Relaxed structures from a DFT study of the reaction H* + H* → H2(g) (recombinative desorption) at the two atoms of one dimer (Ge-H and Ge-H) on otherwise clean Si0.5Ge0.5(001)-2×1, strained to the lattice of Si (−2.0%)

They can include metastable forms and reference structures, such as a clean host or a free molecule. Learned potentials proposed many of the starting structures, and made any amorphous part.

A slab (Ge57H34Si55), relaxed in r2SCAN+rVV10 with the first 64 atoms held:
146
Lattice="15.3748 0 0 0 15.3748 0 0 0 22.5" pbc="T T F"
H 1.922 0.803 6.033
H 5.766 0.766 6
H 9.609 0.803 6.033
H 13.453 0.766 6
H 1.922 3.04 6.033
H 9.609 3.04 6.033
H 5.766 3.078 6
H 13.453 3.078 6
H 1.922 4.647 6.033
H 5.766 4.647 6.033
H 9.609 4.61 6
H 13.453 4.61 6
H 1.922 6.884 6.033
H 5.766 6.884 6.033
H 9.609 6.921 6
H 13.453 6.921 6
H 1.922 8.453 6
H 5.766 8.453 6
H 9.609 8.453 6
H 13.453 8.491 6.033
H 13.453 10.728 6.033
H 1.922 10.765 6
H 5.766 10.765 6
H 9.609 10.765 6
H 1.922 12.335 6.033
H 5.766 12.335 6.033
H 9.609 12.297 6
H 13.453 12.335 6.033
H 1.922 14.571 6.033
H 5.766 14.571 6.033
H 9.609 14.609 6
H 13.453 14.571 6.033
Si 1.922 1.922 7.018
Ge 5.766 1.922 7.018
Si 9.609 1.922 7.018
Ge 13.453 1.922 7.018
Si 1.922 5.766 7.018
Si 5.766 5.766 7.018
Ge 9.609 5.766 7.018
Ge 13.453 5.766 7.018
Ge 1.922 9.609 7.018
Ge 5.766 9.609 7.018
Ge 9.609 9.609 7.018
Si 13.453 9.609 7.018
Si 1.922 13.453 7.018
Si 5.766 13.453 7.018
Ge 9.609 13.453 7.018
Si 13.453 13.453 7.018
Si 0 1.922 8.424
Ge 3.844 1.922 8.424
Si 7.687 1.922 8.424
Ge 11.531 1.922 8.424
Ge 0 5.766 8.424
Si 3.844 5.766 8.424
Ge 7.687 5.766 8.424
Ge 11.531 5.766 8.424
Ge 0 9.609 8.424
Si 3.844 9.609 8.424
Si 7.687 9.609 8.424
Si 11.531 9.609 8.424
Ge 0 13.453 8.424
Ge 3.844 13.453 8.424
Si 7.687 13.453 8.424
Si 11.531 13.453 8.424
Si 7.665 0 9.789
Si 15.319 0.03 9.813
Ge 7.678 3.816 9.835
Si 11.601 3.845 9.832
Ge 15.332 3.814 9.842
Si 3.894 3.866 9.786
Ge 3.828 7.689 9.819
Ge 7.662 7.715 9.845
Ge 11.542 7.718 9.843
Si 15.343 7.687 9.825
Ge 3.879 11.504 9.833
Si 7.702 11.527 9.772
Si 11.559 11.531 9.78
Si 15.368 11.533 9.813
Ge 3.832 -0.001 9.872
Ge 11.545 15.342 9.862
Si 1.848 0.031 11.147
Ge 1.979 3.813 11.143
Si 1.869 7.719 11.142
Si 1.908 11.511 11.118
Si 9.624 11.519 11.091
Ge 9.665 3.81 11.175
Si 9.598 7.721 11.173
Si 9.554 15.348 11.154
Si 13.467 0.005 11.299
Ge 5.749 3.84 11.311
Si 13.446 3.828 11.308
Ge 5.736 7.701 11.339
Ge 13.474 7.711 11.327
Ge 5.838 11.53 11.288
Ge 13.472 11.544 11.271
Ge 5.787 15.369 11.317
Si 1.924 1.896 12.527
Si 9.6 1.864 12.522
Ge 1.921 5.788 12.529
Ge 9.661 5.794 12.538
Si 1.907 9.631 12.472
Si 9.644 9.637 12.472
Ge 1.907 13.449 12.487
Si 9.591 13.411 12.459
Si 13.443 1.919 12.686
Si 13.485 9.644 12.744
Si 13.5 13.48 12.703
Ge 5.721 1.92 12.814
Ge 13.484 5.736 12.785
Ge 5.75 5.763 12.807
Ge 5.752 9.632 12.814
Ge 5.792 13.437 12.812
Ge 0.04 1.856 14.046
Si 0.098 9.538 14.004
Si 7.839 9.644 14.008
Si 3.677 9.716 14.041
Ge 11.463 9.714 14.026
Ge 11.472 13.33 13.979
Ge 7.789 1.768 14.119
Si 3.691 2.006 14.087
Ge 11.475 2.052 14.06
Ge 7.79 5.827 14.137
Si 0.098 5.901 14.111
Si 3.741 13.286 14.073
Si 0.051 13.56 14.064
Si 7.839 13.555 14.074
Ge 3.757 5.645 14.214
Ge 11.466 5.685 14.156
Si 0.955 3.882 14.848
Si 2.801 7.708 14.816
Si 0.949 11.554 14.779
Si 8.786 11.594 14.825
Ge 2.855 15.32 14.883
Ge 10.55 15.362 14.871
Ge 8.784 3.797 14.988
Ge 10.961 7.738 15.337
Ge 8.488 7.799 15.377
Si 0.574 7.755 15.515
Si 8.264 15.301 15.621
Si 11.081 3.828 15.656
Ge 3.221 11.5 15.664
Ge 11.058 11.547 15.685
Ge 0.474 15.359 15.689
Ge 3.214 3.753 15.752
H 11.489 7.818 16.777
H 7.849 7.854 16.77

A slab (Ge57H34Si55), relaxed in r2SCAN+rVV10 with the first 64 atoms held:
146
Lattice="15.3748 0 0 0 15.3748 0 0 0 22.5" pbc="T T F"
H 1.922 0.803 6.033
H 5.766 0.766 6
H 9.609 0.803 6.033
H 13.453 0.766 6
H 1.922 3.04 6.033
H 9.609 3.04 6.033
H 5.766 3.078 6
H 13.453 3.078 6
H 1.922 4.647 6.033
H 5.766 4.647 6.033
H 9.609 4.61 6
H 13.453 4.61 6
H 1.922 6.884 6.033
H 5.766 6.884 6.033
H 9.609 6.921 6
H 13.453 6.921 6
H 1.922 8.453 6
H 5.766 8.453 6
H 9.609 8.453 6
H 13.453 8.491 6.033
H 13.453 10.728 6.033
H 1.922 10.765 6
H 5.766 10.765 6
H 9.609 10.765 6
H 1.922 12.335 6.033
H 5.766 12.335 6.033
H 9.609 12.297 6
H 13.453 12.335 6.033
H 1.922 14.571 6.033
H 5.766 14.571 6.033
H 9.609 14.609 6
H 13.453 14.571 6.033
Si 1.922 1.922 7.018
Ge 5.766 1.922 7.018
Si 9.609 1.922 7.018
Ge 13.453 1.922 7.018
Si 1.922 5.766 7.018
Si 5.766 5.766 7.018
Ge 9.609 5.766 7.018
Ge 13.453 5.766 7.018
Ge 1.922 9.609 7.018
Ge 5.766 9.609 7.018
Ge 9.609 9.609 7.018
Si 13.453 9.609 7.018
Si 1.922 13.453 7.018
Si 5.766 13.453 7.018
Ge 9.609 13.453 7.018
Si 13.453 13.453 7.018
Si 0 1.922 8.424
Ge 3.844 1.922 8.424
Si 7.687 1.922 8.424
Ge 11.531 1.922 8.424
Ge 0 5.766 8.424
Si 3.844 5.766 8.424
Ge 7.687 5.766 8.424
Ge 11.531 5.766 8.424
Ge 0 9.609 8.424
Si 3.844 9.609 8.424
Si 7.687 9.609 8.424
Si 11.531 9.609 8.424
Ge 0 13.453 8.424
Ge 3.844 13.453 8.424
Si 7.687 13.453 8.424
Si 11.531 13.453 8.424
Si 7.694 0.002 9.778
Si 15.346 0.028 9.805
Ge 7.632 3.818 9.843
Si 11.562 3.841 9.827
Ge 15.294 3.812 9.837
Si 3.853 3.869 9.786
Si 0.018 7.688 9.82
Ge 3.887 7.69 9.819
Ge 7.701 7.712 9.847
Ge 11.578 7.717 9.847
Ge 3.843 11.502 9.837
Si 7.671 11.529 9.79
Si 11.523 11.531 9.776
Si 15.339 11.533 9.819
Ge 3.873 0 9.867
Ge 11.581 15.344 9.862
Si 1.887 0.032 11.122
Ge 1.926 3.813 11.142
Si 1.93 7.723 11.128
Si 1.869 11.511 11.133
Si 9.599 11.524 11.108
Si 9.587 15.361 11.138
Ge 9.623 3.801 11.174
Si 9.644 7.712 11.182
Si 13.513 -0.001 11.302
Si 13.399 3.813 11.296
Ge 5.689 3.852 11.323
Ge 13.53 7.708 11.317
Ge 5.784 11.522 11.308
Ge 13.42 11.549 11.264
Ge 5.835 15.372 11.311
Ge 5.794 7.702 11.358
Si 1.925 1.886 12.511
Si 9.592 1.859 12.528
Ge 1.924 5.797 12.513
Ge 9.605 5.777 12.549
Si 1.906 9.618 12.48
Si 9.572 9.63 12.482
Si 9.576 13.442 12.453
Ge 1.899 13.47 12.477
Si 13.434 1.912 12.686
Si 13.507 9.642 12.728
Si 13.482 13.472 12.713
Ge 5.71 1.918 12.805
Ge 13.521 5.726 12.76
Ge 5.791 5.765 12.836
Ge 5.773 13.448 12.811
Ge 5.777 9.629 12.851
Ge 11.461 1.816 14.048
Ge 0.042 2.049 14.026
Si 3.683 9.509 14.048
Ge 11.473 9.588 13.986
Si 0.103 9.717 14.017
Si 0.05 13.287 14.04
Ge 11.451 13.632 13.996
Si 3.676 1.777 14.075
Ge 7.767 1.999 14.135
Si 0.123 5.642 14.117
Ge 11.511 5.785 14.134
Si 7.85 9.728 14.075
Si 7.829 13.332 14.055
Si 3.721 13.611 14.078
Ge 7.82 5.677 14.189
Ge 3.758 5.936 14.172
Si 0.96 7.699 14.801
Ge 2.813 11.564 14.849
Si 8.706 15.333 14.829
Ge 2.814 3.838 14.912
Si 10.519 3.802 14.877
Ge 10.496 11.603 14.871
Ge 0.909 15.327 14.899
Ge 8.328 7.761 15.342
Ge 10.802 7.731 15.388
Si 0.511 11.504 15.535
Si 0.514 3.841 15.607
Si 3.157 7.791 15.599
Si 8.216 11.544 15.57
Ge 3.285 -0.001 15.719
Ge 10.983 0.003 15.715
Ge 8.281 3.808 15.798
H 7.815 7.818 16.788
H 11.45 7.802 16.777

A slab (Ge57H34Si55), relaxed in r2SCAN+rVV10 with the first 64 atoms held:
146
Lattice="15.3748 0 0 0 15.3748 0 0 0 25" pbc="T T F"
H 1.922 0.803 6.033
H 5.766 0.766 6
H 9.609 0.803 6.033
H 13.453 0.766 6
H 1.922 3.04 6.033
H 9.609 3.04 6.033
H 5.766 3.078 6
H 13.453 3.078 6
H 1.922 4.647 6.033
H 5.766 4.647 6.033
H 9.609 4.61 6
H 13.453 4.61 6
H 1.922 6.884 6.033
H 5.766 6.884 6.033
H 9.609 6.921 6
H 13.453 6.921 6
H 1.922 8.453 6
H 5.766 8.453 6
H 9.609 8.453 6
H 13.453 8.491 6.033
H 13.453 10.728 6.033
H 1.922 10.765 6
H 5.766 10.765 6
H 9.609 10.765 6
H 1.922 12.335 6.033
H 5.766 12.335 6.033
H 9.609 12.297 6
H 13.453 12.335 6.033
H 1.922 14.571 6.033
H 5.766 14.571 6.033
H 9.609 14.609 6
H 13.453 14.571 6.033
Si 1.922 1.922 7.018
Ge 5.766 1.922 7.018
Si 9.609 1.922 7.018
Ge 13.453 1.922 7.018
Si 1.922 5.766 7.018
Si 5.766 5.766 7.018
Ge 9.609 5.766 7.018
Ge 13.453 5.766 7.018
Ge 1.922 9.609 7.018
Ge 5.766 9.609 7.018
Ge 9.609 9.609 7.018
Si 13.453 9.609 7.018
Si 1.922 13.453 7.018
Si 5.766 13.453 7.018
Ge 9.609 13.453 7.018
Si 13.453 13.453 7.018
Si 0 1.922 8.424
Ge 3.844 1.922 8.424
Si 7.687 1.922 8.424
Ge 11.531 1.922 8.424
Ge 0 5.766 8.424
Si 3.844 5.766 8.424
Ge 7.687 5.766 8.424
Ge 11.531 5.766 8.424
Ge 0 9.609 8.424
Si 3.844 9.609 8.424
Si 7.687 9.609 8.424
Si 11.531 9.609 8.424
Ge 0 13.453 8.424
Ge 3.844 13.453 8.424
Si 7.687 13.453 8.424
Si 11.531 13.453 8.424
Si 7.665 0 9.789
Si 15.319 0.029 9.813
Ge 7.677 3.816 9.835
Si 11.601 3.845 9.832
Ge 15.332 3.814 9.842
Si 3.893 3.867 9.786
Ge 3.828 7.688 9.819
Ge 7.662 7.714 9.845
Ge 11.543 7.718 9.843
Si 15.343 7.686 9.825
Ge 3.878 11.504 9.833
Si 7.702 11.527 9.772
Si 11.559 11.532 9.78
Si 15.368 11.534 9.813
Ge 3.832 -0.001 9.872
Ge 11.545 15.342 9.862
Si 1.848 0.029 11.147
Ge 1.979 3.814 11.143
Si 1.869 7.716 11.143
Si 1.908 11.512 11.118
Si 9.624 11.519 11.091
Ge 9.665 3.809 11.174
Si 9.598 7.722 11.173
Si 9.554 15.347 11.154
Si 13.467 0.007 11.299
Ge 5.748 3.839 11.311
Si 13.446 3.829 11.308
Ge 5.736 7.7 11.339
Ge 13.474 7.712 11.327
Ge 5.838 11.529 11.288
Ge 13.471 11.545 11.271
Ge 5.787 15.367 11.317
Si 1.923 1.896 12.524
Si 9.599 1.864 12.521
Ge 1.919 5.787 12.535
Ge 9.66 5.793 12.537
Si 1.907 9.63 12.468
Si 9.644 9.638 12.472
Ge 1.906 13.448 12.492
Si 9.59 13.41 12.46
Si 13.443 1.921 12.686
Si 13.485 9.645 12.744
Si 13.499 13.482 12.704
Ge 5.719 1.919 12.813
Ge 13.484 5.738 12.786
Ge 5.749 5.762 12.808
Ge 5.752 9.631 12.814
Ge 5.792 13.436 12.812
Ge 0.042 1.867 14.042
Si 0.1 9.546 13.999
Si 7.839 9.645 14.008
Si 3.675 9.709 14.036
Ge 11.463 9.715 14.026
Ge 11.471 13.33 13.98
Ge 7.788 1.769 14.117
Si 3.688 1.999 14.083
Ge 11.475 2.052 14.059
Ge 7.788 5.829 14.137
Si 0.094 5.91 14.118
Si 3.743 13.278 14.078
Si 0.048 13.569 14.069
Si 7.838 13.556 14.075
Ge 3.758 5.636 14.219
Ge 11.465 5.685 14.156
Si 2.799 7.7 14.814
Si 0.948 11.563 14.779
Si 8.787 11.595 14.825
Si 0.953 3.891 14.85
Ge 2.853 15.312 14.882
Ge 10.548 15.362 14.87
Ge 8.784 3.799 14.986
Ge 10.962 7.739 15.336
Ge 8.488 7.801 15.376
Si 0.574 7.765 15.516
Si 8.263 15.303 15.621
Si 11.079 3.828 15.656
Ge 3.22 11.491 15.664
Ge 11.059 11.546 15.686
Ge 0.474 15.37 15.69
Ge 3.212 3.743 15.754
H 11.488 7.817 16.777
H 7.854 7.855 16.772
